Relaxed surfaces of TmHfN2 (P4/mmm)

Miller indices refer to the conventional cell with roughly a = 3.3 Å, c = 4.6 Å. A slab's termination, or an adsorbate's site, needn't be the most stable one. Unless it was free, the lattice is the bulk crystal's, which may come from another functional.

A (110) slab (7 Hf, 14 N and 7 Tm atoms), relaxed in r2SCAN:
28
Lattice="4.6261 0 0 0 4.6404 0 0 0 29.2213" pbc="T T F"
N 0 0 7.637
Tm 0 2.32 7.626
N 2.313 2.32 7.729
Hf 2.313 0 7.85
N 0 2.32 9.913
Tm 0 0 9.99
N 2.313 0 9.951
Hf 2.313 2.32 10.003
Hf 2.313 0 12.246
N 0 0 12.302
Tm 0 2.32 12.28
N 2.313 2.32 12.337
Tm 0 0 14.611
N 2.313 0 14.611
N 0 2.32 14.611
Hf 2.313 2.32 14.611
N 0 0 16.919
Tm 0 2.32 16.941
N 2.313 2.32 16.884
Hf 2.313 0 16.975
Tm 0 0 19.232
Hf 2.313 2.32 19.218
N 2.313 0 19.27
N 0 2.32 19.308
Hf 2.313 0 21.371
N 2.313 2.32 21.493
N 0 0 21.584
Tm 0 2.32 21.595

A (001) slab (3 Hf, 6 N and 3 Tm atoms), relaxed in r2SCAN with the first 4 atoms held:
12
Lattice="3.2813 0 0 0 3.2813 0 0 0 26.8652" pbc="T T F"
N 0 0 12.276
Hf 1.641 1.641 12.276
Tm 0 0 14.589
N 1.641 1.641 14.589
N 0 0 7.609
Hf 1.641 1.641 7.789
N 1.641 1.641 9.922
Tm 0 0 9.978
N 0 0 16.943
Hf 1.641 1.641 16.89
N 1.641 1.641 19.106
Tm 0 0 19.187
